Relaxed point defects in InGa2O3N (R3m)

Each is one defect in a periodic cell, named by the atoms that it adds and removes. Nearby atoms may have rearranged, and its site needn't be the most stable one. Unless it was free, the lattice is the bulk crystal's, which may come from another functional.

One interstitial N atom (Ga18In9N10O27, charge -1), loosely relaxed in r2SCAN:
64
Lattice="-4.9393 -8.5552 0 4.9393 -8.5552 0 1.6464 -4.7529 8.5884" pbc="T T T"
In -1.641 -14.237 0.015
In 3.288 -11.41 0.068
In -1.598 -8.5 0.372
O 3.303 -7.623 1.015
O -3.533 -7.503 0.996
O 0.342 -7.389 0.971
O -1.642 -4.783 1.048
O 1.643 -4.701 1.027
O 0.027 -13.282 1.061
O -1.646 -10.61 1.103
O 1.623 -10.431 1.052
O 0.017 -1.892 1.084
N -1.474 -8.064 2.606
Ga 1.598 -16.083 2.91
Ga 3.319 -7.605 2.932
Ga 0.227 -7.434 2.89
Ga 1.662 -4.755 2.944
Ga 0.028 -13.319 3.016
Ga 3.297 -13.327 2.969
Ga -1.672 -10.68 3.003
Ga 1.625 -10.445 2.97
Ga 4.962 -10.433 3.047
N -0.018 -17.057 3.468
N -1.65 -14.266 3.456
N 1.662 -14.24 3.525
N -3.324 -11.507 3.514
N 0.027 -11.43 3.516
N 3.271 -11.407 3.453
N 1.703 -8.551 3.471
N 0.045 -5.606 3.493
N -2.018 -8.972 3.659
O 4.949 -10.418 5.428
O -0.065 -7.627 5.416
Ga 0.01 -17.07 5.475
Ga -1.634 -14.261 5.531
O -0.011 -13.323 5.514
Ga -3.31 -11.437 5.502
Ga 3.3 -11.38 5.46
Ga -1.688 -8.619 5.524
Ga 1.618 -8.534 5.469
Ga -0.007 -5.72 5.477
Ga 1.638 -14.241 5.553
Ga 0.004 -11.439 5.554
O 1.626 -10.439 5.637
O 3.276 -7.589 5.648
O 1.641 -16.114 5.718
O 3.293 -13.3 5.654
O 1.658 -4.796 5.71
O -1.643 -10.549 5.776
O 3.382 -11.331 7.409
O 1.539 -19.932 7.461
O -0.007 -17.142 7.477
O 3.33 -17.09 7.507
O 4.931 -14.345 7.477
O 1.588 -8.489 7.471
O -1.544 -14.215 7.568
O 1.575 -14.187 7.577
O 0.039 -11.498 7.572
In 3.327 -13.278 8.399
In -1.662 -10.469 8.42
In 1.681 -10.41 8.399
In 1.64 -4.768 8.419
In -1.642 -16.13 8.472
In 1.638 -16.145 8.469

One interstitial N atom (Ga18In9N10O27, charge -3), loosely relaxed in r2SCAN:
64
Lattice="-4.9393 -8.5552 0 4.9393 -8.5552 0 1.6464 -4.7529 8.5884" pbc="T T T"
In -1.649 -8.438 0.224
In -3.197 -5.764 0.218
In -0.093 -5.76 0.186
O 1.661 -10.446 1.012
O 3.29 -7.608 1.014
O -0.004 -1.901 1.017
O -0.01 -13.312 1.139
O -1.658 -10.461 1.138
O -3.688 -7.814 1.081
O 0.406 -7.801 1.059
O 1.656 -4.744 1.115
O -1.63 -4.316 1.061
N -1.639 -6.661 1.654
Ga 1.782 -16.082 2.884
Ga 3.296 -13.443 2.864
Ga 4.923 -10.448 2.948
Ga 3.292 -7.626 2.942
Ga -0.111 -7.539 2.861
Ga 1.671 -10.443 2.965
Ga 1.673 -4.738 3.024
Ga 0.001 -13.3 3.085
Ga -1.639 -10.463 3.084
N 0.02 -17.099 3.503
N -1.655 -14.274 3.508
N -3.308 -11.409 3.509
N 0.02 -11.396 3.479
N 3.309 -11.442 3.499
N 1.626 -8.525 3.502
N 1.621 -14.229 3.597
N -1.633 -8.596 3.596
N 0.066 -5.666 3.568
Ga 0.004 -17.105 5.492
Ga -1.635 -14.27 5.54
O -0.039 -13.283 5.528
Ga -3.3 -11.388 5.54
Ga 0.01 -11.398 5.537
Ga 3.28 -11.396 5.491
O -1.647 -10.498 5.532
O 1.638 -10.458 5.525
Ga 1.646 -8.567 5.493
Ga 0.001 -5.701 5.468
Ga 1.604 -14.257 5.56
O 4.937 -10.45 5.636
Ga -1.669 -8.589 5.559
O 3.293 -7.604 5.648
O 1.64 -16.16 5.691
O -0.014 -7.612 5.744
O 1.67 -4.738 5.722
O 3.278 -13.311 5.753
O 4.952 -14.253 7.437
O 1.682 -19.879 7.522
O 3.239 -17.211 7.531
O 0.001 -17.11 7.55
O -1.555 -14.26 7.526
O 1.526 -14.252 7.532
O 0.001 -11.404 7.478
O 3.253 -11.314 7.496
O 1.699 -8.635 7.501
In 3.32 -13.318 8.335
In 0.004 -7.573 8.346
In 1.618 -4.768 8.37
In 3.289 -7.602 8.547
In 1.646 -16.158 8.577
In 4.937 -10.459 8.553

One interstitial N atom (Ga18In9N10O27, charge +2, atomic moments summing to 0.8 μB), loosely relaxed in r2SCAN:
64
Lattice="-4.9393 -8.5552 0 4.9393 -8.5552 0 1.6464 -4.7529 8.5884" pbc="T T T"
In -1.641 -14.281 0.11
In -3.303 -11.401 0.091
In 0.036 -11.396 0.175
O -3.239 -7.589 1.022
O 0.018 -7.618 1.035
O -1.64 -4.745 1.03
O 0.053 -13.362 1.127
O -1.657 -10.402 1.122
O 1.712 -10.426 1.094
O 3.261 -7.636 1.097
O 1.615 -4.77 1.145
O -0.022 -1.923 1.087
Ga 2.021 -15.949 2.885
Ga 4.929 -10.837 2.948
Ga 0.032 -13.323 3.048
Ga 3.309 -13.306 2.957
Ga -1.625 -10.455 3.036
Ga 1.663 -10.468 3.023
Ga 0.004 -7.611 2.961
Ga 2.959 -7.451 2.953
Ga 1.64 -4.76 3.074
N 0.185 -16.501 3.21
N 4.493 -8.947 3.237
N -1.658 -14.228 3.507
N 1.718 -14.195 3.514
N 3.264 -11.486 3.525
N -3.257 -11.426 3.512
N 0.009 -11.416 3.477
N -1.587 -8.561 3.51
N 1.566 -8.571 3.527
N -0.013 -5.722 3.503
O 1.537 -16.227 5.444
Ga -1.642 -14.278 5.535
Ga 1.653 -14.285 5.524
Ga -3.301 -11.391 5.541
Ga 0.009 -11.41 5.496
Ga 3.298 -11.408 5.537
O 4.938 -10.347 5.472
Ga -1.671 -8.551 5.53
Ga 1.645 -8.564 5.542
O 3.373 -7.663 5.475
Ga -0.012 -5.715 5.527
O 0.005 -13.327 5.585
O -1.65 -10.453 5.604
O 1.657 -10.459 5.581
O 1.643 -4.752 5.578
O 3.289 -13.313 5.74
O -0.013 -7.616 5.705
Ga -0.007 -17.11 5.94
O 1.593 -19.949 7.517
O 3.201 -17.077 7.512
O 1.632 -14.368 7.509
O -1.654 -14.315 7.511
O 4.985 -14.249 7.525
O 0.016 -11.41 7.483
O 3.352 -11.346 7.518
O 1.721 -8.544 7.515
O 0.02 -17.108 7.752
In 3.292 -13.319 8.434
In -3.282 -13.309 8.529
In 0.023 -13.326 8.466
In 1.661 -10.456 8.526
In -1.643 -10.444 8.463
In -0.004 -7.613 8.451

One interstitial N atom (Ga18In9N10O27, charge -2, atomic moments summing to 0.8 μB), loosely relaxed in r2SCAN:
64
Lattice="-4.9393 -8.5552 0 4.9393 -8.5552 0 1.6464 -4.7529 8.5884" pbc="T T T"
In 0.007 -11.403 0.001
In -0.004 -5.707 0.017
In -1.647 -8.445 0.18
In -3.199 -5.76 0.183
O 1.674 -10.442 1.033
O 0.374 -7.63 1.044
O 3.3 -7.608 1.029
O -0.002 -1.894 1.03
O 0.015 -13.307 1.132
O -1.637 -10.445 1.128
O 1.683 -4.732 1.084
O -1.47 -4.421 1.053
O -3.659 -7.832 1.164
N -1.771 -6.716 1.609
Ga 3.269 -13.42 2.897
Ga -0.113 -7.565 2.888
Ga 1.657 -16.149 3.016
Ga 4.918 -10.464 2.96
Ga 1.662 -10.446 2.986
Ga 3.274 -7.62 2.957
Ga 1.651 -4.75 2.999
Ga -0.013 -13.304 3.077
Ga -1.652 -10.468 3.073
N -0.035 -17.129 3.539
N -1.668 -14.271 3.498
N -3.313 -11.42 3.499
N 0.012 -11.398 3.481
N 3.295 -11.449 3.49
N 1.608 -8.531 3.487
N 0.026 -5.687 3.524
N 1.604 -14.245 3.588
N -1.66 -8.595 3.58
Ga -0.013 -17.115 5.528
Ga -1.646 -14.258 5.533
O -0.038 -13.283 5.546
Ga -3.293 -11.402 5.535
Ga 0.015 -11.394 5.525
Ga 3.294 -11.407 5.482
O -1.647 -10.492 5.544
O 1.654 -10.449 5.546
Ga 1.642 -8.55 5.479
Ga -0.012 -5.708 5.462
Ga 1.604 -14.253 5.57
O 4.95 -10.463 5.639
Ga -1.664 -8.587 5.567
O 3.288 -7.589 5.643
O 1.637 -16.163 5.654
O 3.276 -13.319 5.715
O -0.021 -7.609 5.709
O 1.648 -4.748 5.685
O 1.71 -19.906 7.536
O 0.013 -17.103 7.546
O 4.948 -14.257 7.454
O -1.567 -14.232 7.534
O 1.558 -14.245 7.55
O 0.027 -11.389 7.475
O 3.306 -11.338 7.475
O 1.707 -8.578 7.476
O 3.263 -17.192 7.552
In 3.328 -13.309 8.396
In 0.017 -7.577 8.404
In 1.621 -4.769 8.421
In 0.028 -19.011 8.553
In -1.635 -16.136 8.55

One interstitial Ga atom (Ga19In9N9O27, charge +3), loosely relaxed in r2SCAN:
64
Lattice="-4.9393 -8.5552 0 4.9393 -8.5552 0 1.6464 -4.7529 8.5884" pbc="T T T"
In -0.055 -11.436 0.241
In 3.372 -11.421 0.297
In 1.671 -8.479 0.329
O -3.282 -7.601 0.941
O 1.675 -4.737 0.945
O -0.015 -13.379 1.021
O -1.718 -10.432 1.033
O -0.078 -7.567 1.011
O -1.654 -4.828 0.998
O 3.371 -7.546 1.142
O 0.083 -1.864 1.138
O 1.647 -10.469 1.269
Ga 1.625 -16.178 2.807
Ga 1.702 -4.722 2.843
Ga -0.053 -13.314 2.91
Ga 3.283 -13.311 2.873
Ga -1.677 -10.496 2.923
Ga -0.013 -7.612 2.888
Ga 4.966 -10.446 3.083
Ga 3.318 -7.588 3.088
Ga 1.646 -10.461 3.189
N 0.03 -5.685 3.234
N 1.624 -14.26 3.275
N -1.66 -8.574 3.304
N 0.056 -17.08 3.541
N -1.66 -14.227 3.507
N 3.319 -11.473 3.532
N -3.275 -11.436 3.509
N -0.045 -11.437 3.496
N 1.604 -8.505 3.525
Ga 1.545 -14.219 5.139
Ga 0.109 -5.636 5.086
Ga -1.666 -8.653 5.179
Ga 0.04 -17.082 5.544
Ga -1.667 -14.258 5.505
Ga -3.307 -11.422 5.505
Ga -0.019 -11.418 5.5
O 1.651 -10.45 5.521
Ga 1.608 -8.512 5.547
O 1.82 -16.042 5.623
O 3.305 -13.536 5.586
Ga 3.307 -11.458 5.55
O 4.928 -10.448 5.593
O 3.292 -7.61 5.581
O -0.181 -7.469 5.587
O 0.04 -13.348 5.713
O -1.664 -10.408 5.705
O 1.585 -4.785 5.705
Ga 3.327 -15.168 6.841
O 0.015 -11.396 7.448
O 1.633 -19.98 7.473
O 0.079 -17.059 7.481
O -1.671 -14.259 7.474
O 3.291 -11.512 7.492
O 1.562 -8.504 7.49
O 3.312 -16.9 7.63
O 1.841 -14.34 7.671
O 4.785 -14.338 7.716
In 0.013 -13.317 8.41
In 1.652 -10.455 8.44
In 4.943 -10.463 8.426
In -1.649 -10.442 8.41
In 3.289 -7.594 8.437
In 1.635 -4.757 8.508

One interstitial Ga atom (Ga19In9N9O27, charge +1), loosely relaxed in r2SCAN:
64
Lattice="-4.9393 -8.5552 0 4.9393 -8.5552 0 1.6464 -4.7529 8.5884" pbc="T T T"
O -3.292 -7.604 1.029
O 0.011 -7.629 1.046
O 3.304 -7.588 1.009
O -1.662 -4.73 1.046
O 1.677 -4.736 1.033
O 0.02 -1.903 1.008
O -0.016 -13.601 1.22
O -1.913 -10.319 1.224
O 1.95 -10.281 1.229
In 0.029 -11.386 1.263
Ga 1.652 -16.159 2.919
Ga 4.949 -10.47 2.914
Ga 3.287 -7.594 2.915
Ga 3.325 -13.294 2.977
Ga 0.03 -7.588 2.976
Ga 1.65 -4.754 2.957
Ga -0.016 -13.446 3.162
Ga -1.773 -10.404 3.165
Ga 1.797 -10.373 3.182
N 0.006 -17.109 3.415
N 0.019 -11.398 3.372
N 0.015 -5.698 3.434
N -1.699 -14.294 3.508
N 1.701 -14.286 3.465
N -3.348 -11.44 3.508
N 3.363 -11.424 3.517
N -1.64 -8.497 3.466
N 1.668 -8.492 3.518
Ga -0.071 -17.151 5.369
Ga 1.684 -14.177 5.403
O -0.013 -13.272 5.408
O -1.624 -10.484 5.407
Ga -1.557 -8.562 5.404
Ga -1.676 -14.268 5.503
Ga -3.317 -11.428 5.504
Ga 3.332 -11.413 5.525
O 1.644 -10.458 5.461
Ga 1.66 -8.518 5.526
Ga 0.021 -5.691 5.46
O 1.642 -16.16 5.6
O 3.333 -13.298 5.566
Ga 0.013 -11.398 5.567
O 4.946 -10.451 5.635
O 0.028 -7.573 5.572
O 3.3 -7.6 5.633
O 1.641 -4.756 5.643
O 3.337 -17.171 7.36
O -0.014 -17.119 7.403
O 1.619 -14.187 7.36
O 1.692 -19.931 7.466
Ga 1.653 -16.154 7.502
O 4.926 -14.265 7.47
O -1.596 -14.236 7.466
O -0.002 -11.406 7.498
O 3.264 -11.401 7.494
O 1.638 -8.583 7.495
In 0.019 -19.003 8.491
In -1.629 -16.148 8.492
In 3.305 -13.32 8.514
In -0.005 -7.588 8.511
In 1.651 -4.751 8.476
In 3.28 -19.003 8.571
In 0.001 -13.322 8.57
In 1.651 -10.453 8.568

One interstitial Ga atom (Ga19In9N9O27, charge +2, atomic moments summing to 0.9 μB), loosely relaxed in r2SCAN:
64
Lattice="-4.9393 -8.5552 0 4.9393 -8.5552 0 1.6464 -4.7529 8.5884" pbc="T T T"
O -3.295 -7.606 1.027
O 0.014 -7.638 1.036
O 3.306 -7.59 1.009
O -1.668 -4.724 1.036
O 1.687 -4.73 1.034
O 0.02 -1.899 1.009
O -0.011 -13.513 1.19
O -1.835 -10.36 1.192
O 1.851 -10.34 1.19
In 0.015 -11.394 1.274
Ga 1.651 -16.16 2.917
Ga 4.949 -10.469 2.916
Ga 3.288 -7.594 2.916
Ga 3.326 -13.293 2.968
Ga 0.032 -7.587 2.967
Ga 1.651 -4.753 2.963
Ga -0.015 -13.445 3.175
Ga -1.772 -10.405 3.179
Ga 1.79 -10.377 3.199
N 0.003 -17.11 3.404
N 1.7 -14.283 3.449
N 0.013 -11.402 3.384
N -1.638 -8.5 3.45
N 0.014 -5.699 3.438
N -1.693 -14.294 3.512
N -3.345 -11.435 3.512
N 3.362 -11.423 3.51
N 1.668 -8.493 3.51
Ga -0.073 -17.152 5.346
Ga 1.688 -14.175 5.388
O 0.001 -13.278 5.432
O -1.622 -10.469 5.43
Ga -1.553 -8.56 5.388
Ga -1.674 -14.27 5.511
Ga -3.318 -11.424 5.512
Ga 3.331 -11.411 5.523
O 1.644 -10.457 5.452
Ga 1.661 -8.52 5.522
Ga 0.018 -5.693 5.463
O 1.642 -16.161 5.557
O 3.323 -13.299 5.589
Ga 0.015 -11.398 5.568
O 0.022 -7.581 5.593
O 4.943 -10.438 5.655
O 3.309 -7.608 5.654
O 1.641 -4.755 5.656
O 0.03 -17.093 7.443
O 3.285 -17.132 7.398
Ga 1.651 -16.158 7.434
O 1.625 -14.255 7.399
O 1.691 -19.92 7.477
O 4.92 -14.268 7.481
O -1.588 -14.24 7.476
O 0.004 -11.403 7.498
O 3.259 -11.397 7.493
O 1.639 -8.59 7.493
In 3.312 -13.308 8.509
In 4.951 -10.456 8.488
In 0.01 -7.588 8.507
In 3.299 -7.595 8.488
In 1.653 -4.75 8.467
In -0.003 -13.311 8.567
In -1.651 -10.456 8.569
In 1.654 -10.452 8.575

One interstitial In atom (Ga18In10N9O27, charge +3), loosely relaxed in r2SCAN:
64
Lattice="-4.9393 -8.5552 0 4.9393 -8.5552 0 1.6464 -4.7529 8.5884" pbc="T T T"
In 0.005 -11.402 0.004
In 3.291 -11.393 0.018
In 1.656 -8.562 0.018
O 0.044 -13.324 1.023
O -1.639 -10.406 1.024
O 1.624 -4.765 1.035
O 1.648 -10.455 1.093
O -3.269 -7.588 1.076
O -0.028 -7.612 1.064
O 3.298 -7.615 1.089
O -1.667 -4.776 1.064
O -0.007 -1.89 1.089
In -1.644 -6.656 1.951
Ga -0.004 -13.31 2.933
Ga -1.65 -10.46 2.934
Ga 1.642 -10.462 2.99
Ga 4.954 -10.451 2.997
Ga 3.306 -7.596 2.998
Ga 1.657 -4.748 2.972
Ga 1.459 -16.268 3.34
Ga 3.298 -13.096 3.344
Ga 0.189 -7.711 3.347
N -0.029 -5.723 3.446
N -1.627 -14.258 3.462
N 1.661 -14.265 3.469
N -3.282 -11.393 3.462
N 0.002 -11.407 3.477
N -1.642 -8.541 3.47
N -0.108 -17.173 3.561
N 3.289 -11.276 3.558
N 1.762 -8.629 3.559
O 1.617 -16.173 5.464
Ga -1.666 -14.258 5.477
Ga 1.646 -14.256 5.544
O 3.298 -13.28 5.458
Ga -3.305 -11.418 5.477
Ga -0.008 -11.408 5.475
Ga -1.646 -8.553 5.545
O 0.026 -7.61 5.46
O 1.621 -4.763 5.487
Ga -0.053 -17.137 5.598
Ga 3.31 -11.346 5.574
O 4.959 -10.456 5.642
Ga 1.707 -8.567 5.575
O 3.3 -7.581 5.639
Ga 0.009 -5.696 5.594
O 0.004 -13.314 5.674
O 1.632 -10.462 5.742
O -1.652 -10.444 5.673
O 1.6 -20.026 7.482
O 0.014 -17.098 7.547
O 3.301 -17.008 7.478
O -1.729 -14.263 7.482
O 1.738 -14.3 7.478
O 4.917 -14.27 7.519
O 3.345 -11.474 7.516
O -0.007 -11.409 7.534
O 1.614 -8.474 7.517
In -0.003 -13.396 8.278
In -1.726 -10.412 8.282
In 1.721 -10.413 8.318
In 4.948 -10.468 8.562
In 3.286 -7.588 8.564
In 1.638 -4.755 8.573

One interstitial In atom (Ga18In10N9O27, charge +1), loosely relaxed in r2SCAN:
64
Lattice="-4.9393 -8.5552 0 4.9393 -8.5552 0 1.6464 -4.7529 8.5884" pbc="T T T"
O -3.297 -7.607 1.037
O 3.305 -7.592 1.018
O 1.659 -4.746 1.041
O 0.018 -1.899 1.017
O 0.01 -7.616 1.055
O -1.651 -4.738 1.055
O -0.018 -13.591 1.227
O -1.903 -10.327 1.23
O 1.946 -10.281 1.24
In 0.036 -11.382 1.36
Ga 1.648 -16.161 2.936
Ga 4.944 -10.472 2.928
Ga 3.282 -7.597 2.928
Ga 3.333 -13.293 2.982
Ga 0.035 -7.581 2.982
Ga 1.643 -4.758 2.952
Ga -0.023 -13.472 3.186
Ga -1.798 -10.399 3.189
Ga 1.822 -10.359 3.207
N -0.002 -17.114 3.41
N 0.024 -11.396 3.421
N 0.02 -5.694 3.438
N -1.711 -14.293 3.505
N 1.703 -14.28 3.458
N -3.353 -11.451 3.505
N 3.359 -11.424 3.52
N -1.634 -8.5 3.457
N 1.666 -8.494 3.521
Ga -0.097 -17.165 5.356
Ga 1.691 -14.145 5.386
O -0.03 -13.277 5.388
O -1.636 -10.496 5.387
Ga -1.524 -8.573 5.385
O 1.643 -16.162 5.507
Ga -1.683 -14.267 5.508
O 3.352 -13.295 5.532
Ga -3.319 -11.434 5.509
Ga 3.334 -11.416 5.537
O 1.646 -10.456 5.484
Ga 1.657 -8.513 5.537
O 0.04 -7.556 5.533
Ga 0.029 -5.685 5.46
Ga 0.009 -11.401 5.576
O 4.951 -10.467 5.58
O 3.288 -7.588 5.581
O 1.643 -4.754 5.671
O 3.484 -17.256 7.321
O 1.616 -14.025 7.324
O -0.153 -17.199 7.367
O 1.681 -19.919 7.472
In 1.664 -16.155 7.539
O 4.913 -14.272 7.476
O -1.592 -14.249 7.472
O -0.011 -11.413 7.493
O 3.276 -11.403 7.492
O 1.64 -8.57 7.492
In 3.305 -13.309 8.532
In 1.648 -10.455 8.541
In 4.946 -10.456 8.519
In 0.004 -7.592 8.533
In 3.297 -7.599 8.519
In 1.647 -4.752 8.468
In 3.287 -19.012 8.587
In -0.004 -13.313 8.586

One interstitial In atom (Ga18In10N9O27, charge +2, atomic moments summing to 0.9 μB), loosely relaxed in r2SCAN:
64
Lattice="-4.9393 -8.5552 0 4.9393 -8.5552 0 1.6464 -4.7529 8.5884" pbc="T T T"
O -3.302 -7.61 1.032
O 0.014 -7.622 1.047
O 3.309 -7.594 1.015
O -1.654 -4.733 1.047
O 1.669 -4.74 1.04
O 0.018 -1.894 1.015
O -0.012 -13.496 1.189
O -1.824 -10.369 1.194
O 1.848 -10.34 1.192
In 0.025 -11.385 1.39
Ga 1.647 -16.162 2.93
Ga 4.946 -10.471 2.926
Ga 3.285 -7.596 2.926
Ga 3.334 -13.293 2.973
Ga 0.036 -7.58 2.973
Ga 1.645 -4.757 2.954
Ga -0.022 -13.467 3.203
Ga -1.796 -10.4 3.209
Ga 1.811 -10.365 3.232
N -0.002 -17.114 3.398
N 1.7 -14.278 3.44
N 0.016 -11.401 3.447
N -1.633 -8.503 3.44
N 0.019 -5.695 3.441
N -1.705 -14.292 3.506
N -3.35 -11.446 3.507
N 3.359 -11.423 3.509
N 1.668 -8.495 3.509
Ga -0.095 -17.164 5.336
Ga 1.693 -14.153 5.373
O -0.014 -13.283 5.41
O -1.634 -10.479 5.409
Ga -1.529 -8.566 5.373
O 1.643 -16.162 5.482
Ga -1.678 -14.269 5.515
O 3.339 -13.297 5.548
Ga -3.32 -11.428 5.516
Ga 3.334 -11.415 5.531
O 1.647 -10.455 5.469
Ga 1.659 -8.515 5.531
O 0.033 -7.566 5.548
Ga 0.025 -5.687 5.461
Ga 0.01 -11.4 5.584
O 4.948 -10.456 5.597
O 3.296 -7.595 5.597
O 1.644 -4.753 5.686
O -0.116 -17.177 7.398
O 3.432 -17.219 7.36
O 1.621 -14.091 7.361
O 1.683 -19.906 7.483
In 1.656 -16.16 7.516
O -1.581 -14.253 7.482
O 4.906 -14.277 7.483
O -0.002 -11.408 7.497
O 3.269 -11.399 7.489
O 1.64 -8.579 7.489
In 3.311 -13.295 8.524
In 4.938 -10.465 8.513
In 0.021 -7.595 8.525
In 3.284 -7.601 8.512
In 1.649 -4.751 8.451
In -0.005 -13.3 8.583
In -1.641 -10.465 8.586
In 1.652 -10.453 8.553

O in place of one N atom (Ga18In9N8O28, charge +1), loosely relaxed in r2SCAN:
63
Lattice="-4.9393 -8.5552 0 4.9393 -8.5552 0 1.6464 -4.7529 8.5884" pbc="T T T"
In -1.642 -14.269 0.04
In -3.299 -11.399 0.041
In 0.01 -11.401 0.014
O 0.017 -13.31 1.087
O -1.639 -10.442 1.088
O 1.662 -10.449 1.069
O -3.305 -7.614 1.08
O 0.011 -7.604 1.052
O 3.31 -7.626 1.11
O 1.636 -4.76 1.092
O -1.64 -4.745 1.053
O -0.009 -1.876 1.11
Ga 1.711 -16.127 3.005
Ga 0.011 -13.299 3.018
Ga 3.301 -13.308 2.99
Ga -1.629 -10.457 3.019
Ga 1.65 -10.459 2.993
Ga 4.941 -10.519 3.033
Ga 0.008 -7.604 2.989
Ga 3.241 -7.577 3.032
Ga 1.643 -4.757 3.025
O 0.009 -17.109 3.424
N -1.634 -14.25 3.49
N 1.651 -14.253 3.486
N -3.275 -11.406 3.489
N 0.014 -11.405 3.492
N 3.285 -11.409 3.493
N -1.634 -8.56 3.487
N 1.643 -8.568 3.493
N 0 -5.708 3.49
O 1.601 -16.186 5.481
Ga -1.642 -14.256 5.519
Ga 1.642 -14.259 5.514
Ga -3.288 -11.403 5.519
Ga 0.001 -11.406 5.513
Ga 3.286 -11.406 5.518
O 4.938 -10.407 5.468
Ga -1.647 -8.559 5.514
Ga 1.644 -8.562 5.518
O 3.333 -7.631 5.468
Ga -0.008 -5.708 5.512
O -0.001 -13.307 5.604
O 3.286 -13.306 5.609
O -1.647 -10.457 5.602
O 1.645 -10.457 5.637
O -0.001 -7.61 5.61
O 1.645 -4.752 5.597
Ga -0.001 -17.11 5.664
O 1.615 -19.945 7.51
O 3.263 -17.093 7.503
O -1.649 -14.296 7.51
O 1.646 -14.294 7.503
O 4.944 -14.255 7.515
O -0.01 -11.412 7.52
O 3.339 -11.391 7.513
O 1.683 -8.523 7.515
O -0.005 -17.113 7.577
In 0.004 -13.313 8.532
In 3.298 -13.309 8.53
In -1.648 -10.452 8.534
In 1.653 -10.453 8.517
In 0.003 -7.6 8.531
In 1.647 -4.753 8.53

O in place of one Ga atom (Ga17In9N9O28, charge +1), loosely relaxed in r2SCAN:
63
Lattice="-4.9393 -8.5552 0 4.9393 -8.5552 0 1.6464 -4.7529 8.5884" pbc="T T T"
In 0.005 -11.449 0.081
In 1.669 -8.548 0.114
In -1.686 -8.539 0.161
O -3.35 -7.561 0.932
O 1.652 -4.768 1.041
O 0.008 -1.906 1.029
O 0.006 -13.357 1.105
O -1.676 -10.502 1.114
O 1.68 -10.487 1.116
O 0.011 -7.56 1.124
O 3.316 -7.578 1.076
O -1.638 -4.774 1.054
Ga 3.51 -13.227 2.941
O 1.667 -15.581 2.973
Ga -0.179 -13.242 2.998
Ga -1.679 -10.458 3.026
Ga 1.671 -10.458 3.045
Ga 4.974 -10.43 2.96
Ga 0.033 -7.608 3.04
Ga 3.31 -7.608 2.99
Ga 1.657 -4.754 2.968
N 1.702 -14.4 3.174
N -1.68 -14.278 3.508
N -3.301 -11.427 3.49
N 0.006 -11.411 3.491
N 3.322 -11.419 3.481
N 1.671 -8.555 3.489
N 0.048 -5.713 3.508
N -0.136 -17.184 3.558
N -1.49 -8.636 3.554
O 0.112 -13.393 5.389
O 3.176 -13.393 5.424
Ga 0.017 -17.099 5.503
Ga -1.642 -14.278 5.531
Ga -3.312 -11.418 5.503
Ga 0.015 -11.424 5.517
Ga 3.29 -11.43 5.506
O 1.656 -10.464 5.549
Ga 1.655 -8.554 5.505
Ga -1.66 -8.544 5.508
Ga -0.012 -5.712 5.532
O 1.653 -16.086 5.589
O -1.647 -10.478 5.63
O 4.92 -10.465 5.636
O 0.008 -7.598 5.633
O 1.643 -4.771 5.637
O 3.291 -7.605 5.671
Ga 1.638 -14.286 5.927
O 1.61 -19.954 7.482
O 0.051 -17.1 7.521
O 3.265 -17.102 7.523
O -1.568 -14.239 7.494
O 4.872 -14.226 7.51
O 0.047 -11.487 7.472
O 3.276 -11.497 7.486
O 1.636 -8.586 7.506
O 1.631 -14.243 7.741
In -1.638 -10.481 8.441
In 1.655 -10.484 8.498
In 4.924 -10.468 8.482
In 0.001 -7.603 8.506
In 3.299 -7.608 8.477
In 1.654 -4.754 8.493

O in place of one Ga atom (Ga17In9N9O28, charge +3), loosely relaxed in r2SCAN:
63
Lattice="-4.9393 -8.5552 0 4.9393 -8.5552 0 1.6464 -4.7529 8.5884" pbc="T T T"
In 0.008 -11.442 0.112
In -1.679 -8.547 0.126
In 1.664 -8.545 0.098
O -3.362 -7.623 0.951
O 1.642 -4.769 1.034
O 0.004 -1.88 1.026
O -1.672 -10.486 1.128
O 1.678 -10.473 1.116
O 0.006 -7.551 1.114
O 3.324 -7.589 1.061
O -1.651 -4.787 1.099
O 0.027 -13.363 1.167
Ga 4.979 -10.434 2.933
Ga 1.651 -4.731 2.94
O 1.707 -15.839 2.994
Ga -0.249 -13.181 3.024
Ga 3.579 -13.168 2.952
Ga -1.677 -10.456 3.032
Ga 1.671 -10.453 3.027
Ga 0.063 -7.559 3.017
Ga 3.275 -7.561 2.952
N 1.762 -14.693 3.184
N -1.711 -14.263 3.51
N -3.306 -11.412 3.49
N 0.012 -11.373 3.5
N 3.328 -11.372 3.482
N 1.676 -8.558 3.493
N 0.066 -5.695 3.517
N -0.181 -17.168 3.573
N -1.477 -8.602 3.556
O 0.121 -13.396 5.31
O 3.157 -13.389 5.334
Ga -1.65 -14.275 5.53
Ga -3.311 -11.4 5.512
Ga 0.02 -11.41 5.529
Ga 3.286 -11.417 5.513
O -1.645 -10.445 5.547
Ga 1.653 -8.558 5.535
Ga -0.014 -5.706 5.535
Ga 0.017 -17.089 5.602
O 1.648 -16.099 5.568
O 1.657 -10.455 5.57
O 4.919 -10.431 5.596
Ga -1.661 -8.537 5.598
O -0.003 -7.609 5.571
O 3.299 -7.618 5.628
O 1.639 -4.751 5.681
Ga 1.638 -14.281 5.908
O 1.628 -19.908 7.484
O -1.55 -14.257 7.471
O 4.848 -14.247 7.487
O 0.011 -11.48 7.471
O 3.294 -11.497 7.473
O 1.624 -8.562 7.517
O 0.055 -17.097 7.559
O 3.265 -17.115 7.555
O 1.634 -14.248 7.715
In 1.649 -4.758 8.406
In -1.64 -10.489 8.518
In 1.65 -10.483 8.466
In 4.927 -10.469 8.512
In -0.004 -7.601 8.542
In 3.296 -7.599 8.509
